Relaxed surfaces of La2C3 (I-43d)

Miller indices refer to the conventional cell with roughly a = 8.8 Å. A slab's termination, or an adsorbate's site, needn't be the most stable one. Unless it was free, the lattice is the bulk crystal's, which may come from another functional.

A (110) slab (24 C and 16 La atoms), relaxed in r2SCAN with the first 15 atoms held:
40
Lattice="7.6515 0 0 -2.5505 7.2139 0 0 0 27.8203" pbc="T T F"
La 6.111 3.231 11.855
C 0.257 5.229 12.191
La 0.797 0 12.506
La 4.623 0 12.506
C 4.083 5.229 12.82
La 2.285 3.231 13.156
C 4.844 4.69 13.753
C 6.633 1.265 14.067
C -0.257 2.342 14.067
C 2.807 0.72 14.382
La -0.266 5.035 14.979
C 3.569 0.182 15.315
La 4.835 2.555 15.629
La 3.56 6.162 15.629
C 2.294 3.789 15.944
C 2.102 6.086 8.024
C 1.942 4.83 8.116
C -1.021 3.481 8.582
La 5.156 1.357 8.774
C 5.632 4.072 9.113
La 1.209 2.587 9.44
La -0.276 6.066 9.37
C -0.004 0.113 9.925
La 3.646 5.131 10.105
C 3.183 1.064 10.496
C 6.828 0.909 10.628
C 3.588 2.256 10.969
C 0.841 4.453 11.274
La 0.99 1.397 16.277
C 1.401 4.108 16.882
C -1.615 5.95 17.146
C 6.206 1.238 17.508
C 5.048 5.123 17.574
La 1.068 6.926 17.917
C 5.225 1.816 18.234
La -0.598 3.713 18.576
La 3.323 3.484 18.694
C 2.046 1.155 19.131
La 4.789 7.07 19.283
C 1.112 2.002 19.406

A (110) slab (48 C and 32 La atoms), relaxed in r2SCAN with the first 32 atoms held:
80
Lattice="7.6515 0 0 -2.5505 14.4279 0 0 0 28.1349" pbc="T T F"
La 3.56 0.376 11.855
La 6.111 7.59 11.855
C -0.257 5.229 12.191
C 2.294 12.443 12.191
La 1.01 2.856 12.506
La 2.285 6.463 12.506
La 3.56 10.07 12.506
La 4.835 13.677 12.506
C 6.119 1.622 12.82
C 1.018 8.836 12.82
La 4.835 3.983 13.156
La -0.266 11.197 13.156
C 5.358 1.083 13.753
C 0.257 8.297 13.753
C 1.532 0.538 14.067
C 4.844 6.676 14.067
C 4.083 7.752 14.067
C -0.257 13.889 14.067
C 2.294 4.327 14.382
C 4.844 11.541 14.382
La -0.266 5.786 14.979
La 2.285 13 14.979
C 1.532 3.789 15.315
C 4.083 11.003 15.315
La 3.347 1.803 15.629
La 7.173 1.803 15.629
La 2.072 9.017 15.629
La 5.898 9.017 15.629
C 5.358 3.789 15.944
C 0.257 11.003 15.944
La 3.56 5.786 16.28
La -1.541 13 16.28
C -0.033 3.237 8.021
C 6.484 3.798 8.106
C 1.087 14.143 8.616
C 6.209 7.068 8.741
La 2.131 1.891 8.777
La 4.787 9.163 8.858
C 4.536 0.526 9.036
C -0.492 7.885 9.027
La 4.598 5.236 9.442
La 0.722 5.492 9.375
La 3.332 12.684 9.44
La -0.603 12.47 9.565
C 2.671 7.204 9.914
C -2.43 14.376 9.909
La 6.182 2.05 10.077
La 1.075 9.319 10.237
C 2.506 3.858 10.495
C 1.093 0.543 10.637
C 3.692 7.706 10.618
C 5.049 11.088 10.572
C 3.481 3.063 10.969
C -1.608 10.264 10.992
C 6.475 4.948 11.269
C 1.405 12.091 11.254
C 5.95 4.549 16.866
C 0.86 11.744 16.88
C 1.075 6.756 17.135
C 3.587 13.958 17.173
C 1.699 0.91 17.524
C 4.242 8.134 17.495
C 5.754 0.745 17.617
C 0.59 7.935 17.585
La 3.643 11.128 17.922
La 1.068 3.841 18.024
C 2.573 1.681 18.201
C 5.06 8.885 18.251
La 1.179 13.717 18.578
La 6.303 6.446 18.691
La -0.358 10.116 18.683
La 4.813 2.95 18.764
C 3.018 4.931 19.005
C -2.109 12.098 19.182
La 2.554 7.593 19.277
La 0.032 0.4 19.355
C 4.057 5.547 19.431
C -1 12.68 19.469
C -0.623 4.17 20.04
C -0.475 2.914 20.127

A (211) slab (36 C and 24 La atoms), relaxed in r2SCAN with the first 20 atoms held:
60
Lattice="7.6515 0 0 0 12.4949 0 0 0 25.7844" pbc="T T F"
La 4.835 8.721 11.427
La 1.01 10.022 11.427
La 2.072 3.124 11.803
La 5.898 3.124 11.803
C 1.018 0.315 11.984
C 4.844 5.933 11.984
C 0.257 1.247 12.523
C 4.083 5 12.523
C 7.395 8.124 12.886
C 3.569 10.618 12.886
C 4.083 1.562 13.068
C 0.257 4.686 13.068
La 2.285 6.898 13.23
La 6.111 11.844 13.23
C 6.633 9.057 13.424
C 2.807 9.686 13.424
C 4.844 1.562 14.145
C 1.018 4.686 14.145
La 2.285 0 14.357
La 6.111 6.247 14.357
La 2.63 2.196 8.069
La 6.456 4.052 8.069
C 5.025 7.475 8.291
La 7.131 9.264 8.257
La 3.306 9.478 8.257
C 1.199 11.267 8.291
C 5.916 6.587 8.581
C 2.091 12.156 8.581
C 1.379 8.217 9.525
C 5.205 10.525 9.525
C 4.621 1.999 9.607
C 0.563 2.906 9.573
C 4.389 3.341 9.573
C 0.795 4.249 9.607
La 7.306 0.553 9.656
La 3.481 5.694 9.656
C 2.392 8.016 10.4
C 6.218 10.727 10.4
La 7.499 6.336 10.741
La 3.673 12.406 10.741
La 7.454 2.474 14.901
La 3.628 3.773 14.901
C 3.423 6.416 15.736
La 0.606 9.16 15.71
La 4.432 9.582 15.71
C 7.249 12.326 15.736
C 2.549 7.368 15.92
C 6.375 11.374 15.92
C 2.287 1.891 16.098
C 6.113 4.356 16.098
La 4.858 0.982 16.802
La 1.032 5.265 16.802
C 6.061 7.984 16.836
C 2.235 10.759 16.836
C 2.059 2.822 17.019
C 5.884 3.425 17.019
C 7.059 7.164 17.006
C 3.234 11.578 17.006
La 1.119 0.419 17.727
La 4.945 5.829 17.727

A (321) slab (60 C and 40 La atoms), relaxed in r2SCAN with the first 40 atoms held:
100
Lattice="7.6515 0 0 -2.5505 19.0863 0 0 0 28.5164" pbc="T T F"
C 4.083 13.018 11.96
C -2.294 17.789 11.96
C 0.257 13.636 12.079
C 4.844 3.406 12.317
La 4.835 6.249 12.297
La 3.56 10.083 12.346
La 3.56 15.792 12.297
La 1.01 7.526 12.543
C 1.532 17.995 12.555
C 4.083 2.388 12.67
C 0.257 1.976 13.145
La -0.266 16.218 13.526
C -0.257 5.387 13.617
C 1.018 10.159 13.617
C 2.294 17.792 13.612
La 2.285 4.118 13.723
La 2.072 12.951 13.969
La 5.898 12.951 13.969
C 3.569 7.837 14.088
C 1.018 1.773 14.203
C 6.633 6.201 14.322
C 0.257 10.973 14.322
C 2.807 6.819 14.441
La 6.111 3.266 14.707
La 6.111 8.975 14.658
C 4.844 15.676 14.678
La 4.835 18.518 14.658
La 3.56 0.71 14.904
C 4.083 11.179 14.916
C 4.083 14.658 15.031
C 0.257 14.246 15.507
La 2.285 9.401 15.888
C 3.569 3.342 15.978
C 4.844 10.975 15.974
C -0.257 17.657 15.978
La 2.285 16.388 16.085
La 0.797 6.135 16.331
La 4.623 6.135 16.331
C 6.119 1.02 16.449
C 1.018 14.043 16.564
La 6.534 2.106 8.096
C 5.8 4.436 8.903
C 5.286 0.096 9.112
La 4.763 17.605 9.096
C 5.109 5.493 9.176
C 0.711 0.895 9.433
La -0.499 7.395 9.351
La 3.331 7.493 9.42
C 3.89 15.059 9.36
C 2.823 15.802 9.413
C 4.511 1.114 9.453
C 0.71 2.158 9.835
C 1.276 9.325 9.782
La 3.454 3.441 10.01
La 1.053 17.345 10.021
C 2.001 10.35 10.05
La 2.36 13.121 10.127
La -1.525 14.315 10.325
C 1.348 6.038 10.353
C 5.184 8.449 10.809
La -0.222 4.04 11.174
C 2.335 5.615 11.179
C -1.675 16.776 11.316
La -0.392 10.876 11.406
C 5.035 12.167 11.563
La 2.003 0.66 11.732
La 5.958 0.7 11.722
C 6.196 8.483 11.7
C 1.138 14.632 11.955
La -0.317 11.764 16.816
C -1.195 18.178 16.776
La 0.934 2.148 16.855
C -0.132 8.742 16.899
C 5.185 0.241 17.036
C 2.903 3.976 16.972
C 6.708 4.277 17.07
La -1.522 15.468 17.059
C 6.509 7.924 17.197
La 3.613 12.94 17.226
C 2.937 7.709 17.738
La 4.92 2.657 18.134
C -0.174 4.328 18.127
C 1.655 11.333 18.298
C 3.517 15.439 18.428
La 4.946 9.64 18.452
C -1.579 13.284 18.536
C 2.68 6.728 18.572
La 4.673 18.431 18.644
C 2.736 10.746 18.716
La 0.759 18.204 18.682
C 2.691 16.399 18.817
La 1.066 8.785 19.129
C 5.74 12.14 19.096
La 1.151 14.131 19.173
C 1.522 1.234 19.331
La 1.984 4.41 19.311
C 2.686 1.768 19.365
C -0.4 15.942 19.737
C -1.389 16.787 19.732
La 5.016 14.63 20.327

A (310) slab (48 C and 32 La atoms), relaxed in r2SCAN with the first 34 atoms held:
80
Lattice="8.8352 0 0 -4.4176 13.9697 0 0 0 26.4083" pbc="T T F"
C 0 10.201 11.453
La 0.46 2.212 11.603
C 6.626 2.653 11.735
La 3.958 3.085 11.894
La -2.669 10.07 11.894
C 0 11.452 11.87
C 0.445 4.889 12.011
C 1.764 4.889 12.011
La 3.958 6.694 12.127
La 1.749 13.679 12.127
C 4.418 12.296 12.152
C -2.209 7.126 12.287
La 0.46 7.567 12.418
C 4.418 13.548 12.569
C 6.626 2.236 12.986
La -1.749 13.388 13
C 2.654 9.08 13.408
C 3.973 9.08 13.408
C 2.209 1.955 13.83
La 7.087 4.773 13.815
C 4.418 4.613 14.247
La 0.46 10.594 14.397
C -2.209 11.035 14.529
La 1.749 4.482 14.688
C 4.418 5.864 14.664
La 3.958 11.467 14.688
C 0.445 13.271 14.805
C 1.764 13.271 14.805
La 8.375 1.106 14.921
C 0 6.709 14.946
La 6.166 8.091 14.921
C 2.209 1.538 15.081
La 4.878 1.979 15.212
C 0 7.96 15.363
C -1.394 6.83 7.99
C -0.24 6.334 8.164
La 2.629 1.897 8.457
La 5.309 8.079 8.753
C 0.006 1.888 8.882
C 0.336 3.135 9.016
La 0.181 8.81 8.962
C -1.946 10.154 8.966
La 6.175 1.935 9.246
C 4.115 3.851 9.156
C 2.067 13.465 9.233
C -2.964 10.896 9.313
La 1.856 5.316 9.384
C 2.145 12.197 9.47
La -0.462 12.313 9.461
C 2.971 8.004 9.66
La -4.099 13.2 9.655
C 4.597 4.858 9.839
La 7.18 5.205 10.276
C 2.592 0.354 10.44
C 1.98 7.713 10.485
C 3.875 0.811 10.622
C 6.353 7.565 11.048
La 2.75 10.27 11.057
C -2.5 10.615 15.821
La 2.692 7.939 15.876
C -0.543 3.392 16.138
La -1.75 13.041 16.332
C 7.028 3.865 16.357
C 2.621 10.472 16.611
La 4.791 4.981 17.194
C 1.494 10.183 17.232
C 4.487 13.195 17.195
La -0.351 5.807 17.337
C 2.231 5.869 17.296
La 1.608 12.87 17.349
C 5.222 7.96 17.537
La 1.846 2.187 17.593
C 2.144 4.609 17.561
La -0.733 9.34 17.612
C 8.34 0.311 17.652
C 6.257 7.216 17.715
C 4.624 1.119 17.821
La 4.872 10.542 17.819
C 4.458 2.423 17.922
La 6.971 2.315 18.364

A (411) slab (60 C and 40 La atoms), relaxed in r2SCAN with the first 40 atoms held:
100
Lattice="12.4949 0 0 -6.2475 13.2529 0 0 0 26.5873" pbc="T T F"
C 4.686 10.896 11.276
C -3.438 12.22 11.273
C 7.809 0.885 11.479
C 5.933 6.187 11.482
La 3.124 5.123 11.594
C 5 7.066 11.793
La 10.022 2.362 11.985
C -1.877 7.659 12.003
La 6.898 8.989 11.985
La 6.247 12.977 12.028
C 1.562 7.214 12.318
C -2.809 8.539 12.314
C 0.315 2.505 12.524
C 4.686 10.456 12.52
La 3.124 1.442 12.636
C 1.247 3.385 12.834
C 8.124 3.978 13.044
La -0.651 5.307 13.026
La 2.473 11.934 13.026
La 0 9.295 13.069
C 4.686 3.533 13.359
C 9.057 4.857 13.355
C 1.562 6.775 13.561
C -0.315 12.077 13.565
La -3.124 11.014 13.677
C -1.247 12.956 13.876
C 10.618 0.297 14.086
La 6.898 1.626 14.067
La 6.247 5.614 14.111
La 3.774 8.252 14.067
C 9.686 1.176 14.396
C -4.686 13.105 14.4
C 4.686 3.093 14.602
C 6.562 8.396 14.606
La -3.124 7.332 14.718
C 7.495 9.275 14.917
La 2.473 4.571 15.109
C 1.877 9.868 15.127
La 5.597 11.197 15.109
La 0 1.933 15.152
La 3.711 3.812 8.008
La 8.827 2.758 8.407
C 6.172 4.285 8.371
C 7.281 4.763 8.842
La 2.636 0.169 9.046
La 5.54 6.838 9.032
C 7.31 8.942 9.024
C 1.888 5.334 9.138
C 2.954 6.123 9.062
La 6.107 11.119 9.052
C 0.161 0.58 9.286
C 8.061 7.973 9.428
C 11.373 0.628 9.534
C 10.42 4.089 9.73
La 2.943 12.558 9.743
La 0.637 3.11 9.931
La -2.639 9.751 10.034
C 3.326 2.569 10.144
La 0.107 6.972 10.113
C 4.331 1.658 10.217
C 8.046 1.534 10.297
C 0.191 10.072 10.329
C -1.318 4.766 10.548
La 3.169 8.799 10.74
La 8.703 5.903 10.784
C 1.221 10.67 10.838
C -4.488 11.41 10.924
La 6.158 3.285 10.954
La -0.657 12.758 11.005
C -1.287 9.173 15.171
C -0.557 4.329 15.493
C 2.47 11.011 15.548
C -4.645 12.511 15.625
La 9.135 3.745 15.928
C -0.72 5.585 15.908
C 4.315 6.198 15.975
La 0.65 7.664 16.02
C -2.069 9.636 16.099
La 3.595 0.779 16.175
La -0.164 11.481 16.248
C 8.017 6.1 16.448
C 3.594 7.132 16.586
C 6.665 0.866 16.724
C 7.345 1.957 16.747
La 9.415 0.033 16.812
C 7.155 5.203 16.839
C 2.336 2.991 17.074
La 5.314 3.658 17.093
La 6.143 7.775 17.06
La -3.994 10.495 17.211
La 3.064 9.465 17.556
C 1.728 2.014 17.702
C 10.537 2.532 17.653
C 4.912 11.455 17.732
C 5.573 10.324 17.768
C 11.31 1.552 17.955
La 0.049 4.065 17.963
C -1.991 12.196 18.065
La -5.647 13.178 18.457
C -3.069 12.482 18.661

A (332) slab (72 C and 48 La atoms), relaxed in r2SCAN with the first 46 atoms held:
120
Lattice="12.4949 0 0 0 14.6516 0 0 0 27.923" pbc="T T F"
C 11.248 6.794 11.97
C 1.247 14.12 11.97
La 9.371 4.69 12.333
La 3.124 12.015 12.333
C 7.809 7.062 12.444
C 4.686 14.388 12.444
La 3.774 3.58 12.529
C 4.371 6.526 12.539
La 8.721 10.906 12.529
C 8.124 13.851 12.539
La 0 2.137 12.568
La 0 9.462 12.568
C 4.686 0.929 13.007
C 6.562 3.862 13.01
C 7.809 8.255 13.007
C 5.933 11.188 13.01
C 3.438 6.128 13.383
C 9.057 13.454 13.383
La 0.651 5.578 13.471
La 11.844 12.903 13.471
C 7.495 3.464 13.854
C 5 10.79 13.854
La 9.371 1.36 14.217
La 3.124 8.685 14.217
C 10.933 3.732 14.328
C 1.562 11.058 14.328
La 2.473 0.25 14.413
C 1.877 3.196 14.423
La 10.022 7.576 14.413
C 10.618 10.522 14.423
La 6.247 6.133 14.452
La 6.247 13.458 14.452
C 12.18 0.532 14.894
C 10.933 4.925 14.89
C 0.315 7.858 14.894
C 1.562 12.251 14.89
C 2.809 2.798 15.266
C 9.686 10.124 15.266
La 5.597 2.248 15.355
La 6.898 9.574 15.355
C 11.248 0.134 15.737
C 1.247 7.46 15.737
La 3.124 5.355 16.1
La 9.371 12.681 16.1
C 7.809 0.403 16.212
C 4.686 7.728 16.212
La 5.677 0.877 8.044
La 6.818 8.203 8.044
La 3.353 4.001 8.663
La 9.142 11.327 8.663
La 8.587 2.964 8.892
C 4.29 6.314 8.902
La 3.908 10.29 8.892
C 8.205 13.64 8.902
C 8.275 6.292 8.959
C 4.219 13.618 8.959
C 7.766 0.187 9.203
C 4.728 7.513 9.203
C 6.164 3.025 9.382
C 6.331 10.351 9.382
C 8.96 5.451 9.682
C 3.535 12.777 9.682
La 11.865 4.805 9.862
La 0.63 12.131 9.862
C 4.974 2.584 9.951
C 7.521 9.91 9.951
La 3.057 0.791 10.539
La 9.438 8.116 10.539
La 6.218 5.367 10.572
La 6.277 12.693 10.572
C 10.586 2.861 10.741
C 1.736 3.117 10.683
La 2.435 6.971 10.704
C 1.909 10.187 10.741
C 10.759 10.443 10.683
La 10.06 14.297 10.704
C 1.813 4.441 10.827
C 10.682 11.767 10.827
C 9.548 2.243 11.313
C 12.372 7.054 11.339
C 2.947 9.569 11.313
C 0.123 14.38 11.339
La 6.915 1.542 11.581
La 5.58 8.867 11.581
C 8.041 6.919 16.078
C 4.454 14.244 16.078
La 12.478 2.851 16.369
La 8.657 4.132 16.432
La 0.017 10.176 16.369
La 3.838 11.458 16.432
C 5.872 4.624 16.519
C 6.623 11.95 16.519
C 8.059 1.66 16.57
C 4.436 8.986 16.57
C 3.907 0.321 17.029
C 8.587 7.647 17.029
La 11.764 6.575 17.369
La 0.731 13.901 17.369
C 5.319 4.067 17.555
C 7.176 11.393 17.555
C 1.289 4.52 17.775
C 11.206 11.846 17.775
La 6.243 6.781 17.941
La 6.252 14.106 17.941
La 3.231 2.487 18.107
La 9.263 9.812 18.107
La 9.923 0.768 18.281
La 2.571 8.094 18.281
C 10.222 3.275 18.373
C 10.613 4.509 18.359
C 2.273 10.601 18.373
C 1.882 11.834 18.359
C 1.794 5.45 18.566
C 10.701 12.776 18.566
C 1.054 1.505 18.803
C 11.441 8.83 18.803
C 12.284 1.205 18.943
C 0.211 8.531 18.943
La 0.028 3.677 19.792
La 12.467 11.003 19.792

A (111) slab (60 C and 40 La atoms), relaxed in r2SCAN with the first 43 atoms held:
100
Lattice="12.4949 0 0 6.2475 10.8209 0 0 0 29.4551" pbc="T T F"
C 6.562 1.622 12.168
C 4.371 4.327 12.168
C 7.809 4.872 12.168
La 12.495 7.214 12.708
C 7.495 1.083 12.93
La 13.146 3.231 12.921
C 3.438 3.789 12.93
C 7.809 5.949 12.93
La 8.721 8.642 12.921
La 15.619 9.769 12.921
C 1.877 0.72 13.444
C 10.933 1.265 13.444
C 5.933 8.836 13.444
La 6.247 3.607 13.984
C 2.809 0.182 14.205
C 10.933 2.342 14.205
La 10.022 5.035 14.196
La 15.619 6.162 14.196
C 5 8.297 14.205
La 11.844 10.445 14.196
C 12.81 5.229 14.719
C 10.618 7.934 14.719
C 14.057 8.479 14.719
La 0 0 15.259
La 8.721 1.428 15.472
La 3.124 2.555 15.472
C 13.742 4.69 15.48
La 6.898 6.838 15.472
C 9.686 7.396 15.48
C 14.057 9.556 15.48
C 5.933 1.622 15.994
C 8.124 4.327 15.994
C 4.686 4.872 15.994
La 12.495 7.214 16.534
La 11.844 3.231 16.747
La 16.269 8.642 16.747
La 9.371 9.769 16.747
C 5 1.083 16.756
C 9.057 3.789 16.756
C 4.686 5.949 16.756
C 10.618 0.72 17.269
C 1.562 1.265 17.269
C 6.562 8.836 17.269
La 8.699 1.591 8.003
La 3.276 2.492 8.003
La 6.767 6.738 8.003
C 6.255 1.331 8.572
C 4.273 4.738 8.572
C 8.215 4.751 8.572
C 5.06 1.128 9.096
C 8.988 3.818 9.096
C 4.695 5.874 9.096
La 11.782 3.198 9.223
La 16.33 8.605 9.223
La 9.373 9.839 9.223
C 1.88 1.125 9.763
C 10.58 1.066 9.763
C 6.282 8.63 9.763
La 6.247 3.607 10.058
C 9.574 0.254 10.16
C 1.681 2.402 10.16
C 7.488 8.164 10.16
La 14.904 5.024 10.445
La 9.394 6.222 10.445
La 13.187 10.395 10.445
C 12.337 5.045 11.092
C 14.452 8.162 11.092
C 10.696 8.435 11.092
La 0 0 11.233
C 11.199 4.582 11.573
C 15.422 7.408 11.573
C 10.863 9.652 11.573
La 3.833 1.437 11.665
La 9.334 2.601 11.665
La 5.576 6.783 11.665
La 6.247 3.607 17.817
C 9.499 0.323 17.851
C 1.778 2.433 17.851
C 7.466 8.065 17.851
La 14.907 4.892 18.157
La 9.278 6.286 18.157
La 13.3 10.464 18.157
C 12.173 5.364 18.41
C 14.258 7.861 18.41
C 11.053 8.418 18.41
La 0 0 18.826
C 11.542 4.522 19.177
C 15.302 7.735 19.177
C 10.64 9.385 19.177
La 3.698 1.199 19.314
La 9.607 2.603 19.314
La 5.437 7.018 19.314
C 7.359 1.66 19.837
C 4.005 3.618 19.837
C 7.378 5.543 19.837
C 6.098 1.394 19.996
C 8.239 4.584 19.996
C 4.405 4.843 19.996
La 12.495 7.214 20.053
La 6.247 3.607 21.265

A (310) slab (96 C and 64 La atoms), relaxed in r2SCAN:
160
Lattice="8.8352 0 0 0 27.9395 0 0 0 26.8158" pbc="T T F"
C 7.285 6.596 8.024
C 8.427 6.091 8.226
La 2.844 1.789 8.431
La 7.047 15.898 8.377
La 5.165 7.932 8.724
C 6.747 10.008 8.845
C 4.522 15.721 8.843
C 0.304 1.593 8.853
La 6.592 2.063 8.989
C 0.565 2.872 9.008
La 8.829 8.633 8.999
La 1.957 16.04 9.044
C 4.771 17 9.018
La 0.725 21.649 8.959
C 1.766 24.274 9.096
C 4.279 3.902 9.23
C 5.732 10.767 9.173
C 1.892 13.558 9.152
C 8.507 17.943 9.212
C 6.425 27.555 9.178
La 8.262 12.151 9.29
La 1.739 5.159 9.436
C 2.016 12.301 9.445
La 4.594 13.108 9.401
La 3.926 22.673 9.413
La 3.975 26.097 9.37
La 0.278 27 9.427
C 0.529 24.268 9.47
C 6.51 26.297 9.481
La 6.055 19.186 9.611
C 2.805 7.918 9.684
C 7.264 21.765 9.761
C 0.019 18.964 9.932
C 4.415 4.937 10.006
C 6.828 14.134 10.17
C 2.452 0.069 10.287
C 6.106 21.738 10.351
La 7.098 5.11 10.464
C 1.856 7.637 10.548
C 7.741 14.982 10.679
La 2.691 18.97 10.732
C 3.381 0.922 10.773
La 2.613 10.291 10.942
La 7.095 24.21 10.877
C 6.247 7.525 10.979
C 2.001 21.488 11.091
C 8.768 10.182 11.283
C 4.24 24.305 11.286
C 6.648 2.422 11.379
C 2.156 16.341 11.425
La 0.464 2.153 11.633
C 8.805 11.476 11.717
La 4.841 16.129 11.653
La 6.19 9.982 11.757
C 4.511 25.516 11.83
La 4.054 3.034 11.938
C 0.483 4.886 11.867
C 4.154 12.286 12.005
La 8.407 17.021 11.952
C 4.899 18.852 11.972
La 1.661 23.918 11.982
La 6.1 27.732 12.024
La 3.871 6.682 12.061
La 1.614 13.728 12.056
C 8.675 26.266 12.108
C 1.769 4.769 12.155
C 6.556 7.103 12.231
C 4.321 13.579 12.183
C 6.235 18.825 12.2
La 8.337 20.623 12.204
C 8.762 27.569 12.209
C 2.145 21.037 12.395
La 0.343 7.553 12.561
La 4.727 21.443 12.623
C 6.665 2.525 12.736
La 6.94 13.307 12.691
C 2.193 16.449 12.777
La 2.548 27.273 12.797
C 2.586 9.125 13.395
C 7.004 23.006 13.42
C 8.31 23.059 13.354
C 3.892 9.072 13.462
La 6.966 4.858 14.018
C 6.611 15.681 14.039
C 2.247 1.666 14.08
La 2.522 18.823 14.125
La 0.309 10.687 14.193
La 4.76 24.578 14.254
C 6.563 11.094 14.421
C 4.344 4.561 14.607
La 3.919 11.507 14.612
C 1.818 13.305 14.616
C 8.739 18.551 14.633
C 2.138 25.028 14.585
C 4.257 5.864 14.708
C 6.186 27.362 14.66
La 1.682 4.398 14.792
La 6.079 8.212 14.834
C 0.482 13.278 14.844
La 6.031 18.403 14.76
C 8.572 19.844 14.811
La 8.288 25.448 14.755
La 8.471 1.157 14.878
La 3.989 15.11 14.864
C 4.901 27.245 14.949
C 0.093 6.615 14.985
C 4.387 20.655 15.098
La 1.772 22.149 15.058
La 4.881 2.038 15.183
La 0.423 16.001 15.163
C 2.23 1.769 15.437
C 6.574 15.79 15.391
C 8.658 7.826 15.529
C 4.35 21.948 15.533
C 6.419 10.642 15.724
C 1.829 24.605 15.837
La 2.677 7.921 15.939
La 7.031 21.84 15.874
C 7.799 3.269 16.043
La 7.108 13.16 16.084
C 3.323 17.148 16.137
C 6.274 24.493 16.268
La 2.68 27.021 16.351
C 6.87 4.122 16.529
C 1.688 10.392 16.464
C 2.41 17.996 16.645
C 8.833 27.194 16.809
C 4.437 13.167 16.884
C 2.846 10.365 17.054
C 7.222 24.212 17.132
La 1.638 12.945 17.205
C 2.093 5.833 17.335
C 4.947 7.862 17.345
La 4.696 5.131 17.389
La 8.392 6.033 17.446
La 8.343 9.458 17.402
La 0.176 19.023 17.415
C 6.433 19.83 17.37
La 6.157 26.971 17.38
La 3.844 19.979 17.526
C 8.696 0.289 17.586
C 2.007 4.575 17.638
C 4.09 14.188 17.603
C 1.314 21.363 17.643
C 6.184 7.856 17.72
C 6.31 18.573 17.663
C 4.983 1.319 17.808
La 2.174 2.128 17.827
C 0.353 15.13 17.798
La 6.374 16.09 17.772
La 4.412 23.497 17.817
La 5.143 10.481 17.857
C 4.721 2.598 17.963
C 0.104 16.409 17.973
C 2.33 22.122 17.971
La 0.748 24.199 18.092
La 7.261 2.401 18.385
La 2.629 16.233 18.439
C 4.01 26.04 18.59
C 2.867 25.534 18.792

A (211) slab (24 C and 16 La atoms), relaxed in RPBE with the first 16 atoms held:
40
Lattice="7.7046 0 0 0 12.5815 0 0 0 22.5262" pbc="T T F"
C 7.447 1.573 10.18
C 3.595 4.718 10.18
La 4.869 0 10.392
La 1.017 6.291 10.392
La 2.301 2.491 11.074
La 6.153 3.8 11.074
La 3.37 9.436 11.452
La 7.222 9.436 11.452
C 6.163 6.606 11.634
C 2.311 12.266 11.634
C 5.394 7.548 12.178
C 1.542 11.324 12.178
C 4.879 1.888 12.542
C 1.027 4.403 12.542
C 1.542 7.863 12.724
C 5.394 11.009 12.724
C 2.292 1.341 8.013
La 4.476 2.973 7.958
La 0.624 3.318 7.958
C 6.144 4.95 8.013
C 3.269 0.74 8.627
C 7.121 5.551 8.627
C 2.347 8.283 9.131
C 6.2 10.59 9.131
C 6.497 1.86 9.241
C 2.645 4.431 9.241
La 4.758 6.882 9.249
La 0.905 11.99 9.249
C 1.606 9.295 9.355
C 5.458 9.577 9.355
La 7.424 0.669 12.843
La 3.572 5.622 12.843
C 4.435 3.023 13.004
C 0.583 3.268 13.004
C 2.514 8.023 13.67
C 6.366 10.849 13.67
La 7.462 6.388 13.808
La 3.61 12.485 13.808
La 4.8 8.806 14.478
La 0.948 10.066 14.478

A (211) slab (24 C and 16 La atoms), relaxed in RPBE with the first 20 atoms held:
40
Lattice="7.7046 0 0 0 12.5815 0 0 0 22.5262" pbc="T T F"
La 4.8 8.806 6.798
La 0.948 10.066 6.798
La 7.462 6.388 7.468
La 3.61 12.485 7.468
C 2.514 8.023 7.606
C 6.366 10.849 7.606
C 4.435 3.023 8.272
C 0.583 3.268 8.272
La 7.424 0.669 8.433
La 3.572 5.622 8.433
C 1.542 7.863 8.552
C 5.394 11.009 8.552
C 4.879 1.888 8.734
C 1.027 4.403 8.734
C 5.394 7.548 9.098
C 1.542 11.324 9.098
C 6.163 6.606 9.642
C 2.311 12.266 9.642
La 3.37 9.436 9.824
La 7.222 9.436 9.824
La 2.375 2.378 10.225
La 6.227 3.913 10.225
La 4.993 0.012 10.92
La 1.141 6.279 10.92
C 7.384 1.542 11.112
C 3.531 4.748 11.112
C 1.651 9.302 11.94
C 5.504 9.571 11.94
La 4.8 6.903 12.022
La 0.948 11.969 12.022
C 6.465 1.895 12.053
C 2.613 4.395 12.053
C 2.387 8.288 12.177
C 6.239 10.585 12.177
C 3.314 0.762 12.615
C 7.166 5.528 12.615
C 2.311 1.328 13.226
C 6.163 4.963 13.226
La 4.465 3.006 13.324
La 0.613 3.284 13.324

A (211) slab with N added as an adsorbate (24 C, 16 La and 1 N atoms), relaxed in RPBE with the first 20 atoms held:
41
Lattice="7.7046 0 0 0 12.5815 0 0 0 22.5262" pbc="T T F"
La 4.476 2.973 6.708
La 0.624 3.318 6.708
C 2.292 1.341 6.763
C 6.144 4.95 6.763
C 3.269 0.74 7.377
C 7.121 5.551 7.377
C 2.347 8.283 7.881
C 6.2 10.59 7.881
C 6.497 1.86 7.991
C 2.645 4.431 7.991
La 4.758 6.882 7.999
La 0.905 11.99 7.999
C 1.606 9.295 8.105
C 5.458 9.577 8.105
C 7.447 1.573 8.93
C 3.595 4.718 8.93
La 4.869 0 9.142
La 1.017 6.291 9.142
La 2.301 2.491 9.824
La 6.153 3.8 9.824
La 7.114 9.325 10.294
La 3.251 9.558 10.315
C 2.243 12.204 10.311
C 6.122 6.63 10.38
C 4.84 1.869 11.212
C 5.482 7.483 11.296
C 1.61 11.379 11.263
C 1.007 4.427 11.369
La 7.37 0.522 11.569
La 3.644 5.598 11.606
C 1.443 8.01 11.556
C 4.519 3.031 11.732
C 5.277 10.94 11.682
C 1.145 3.286 12.039
N 1.381 2.111 12.45
C 2.458 7.961 12.458
C 6.326 10.852 12.523
La 3.372 0.163 12.58
La 7.48 6.377 12.601
La 4.812 8.735 13.302
La 0.982 10.124 13.304
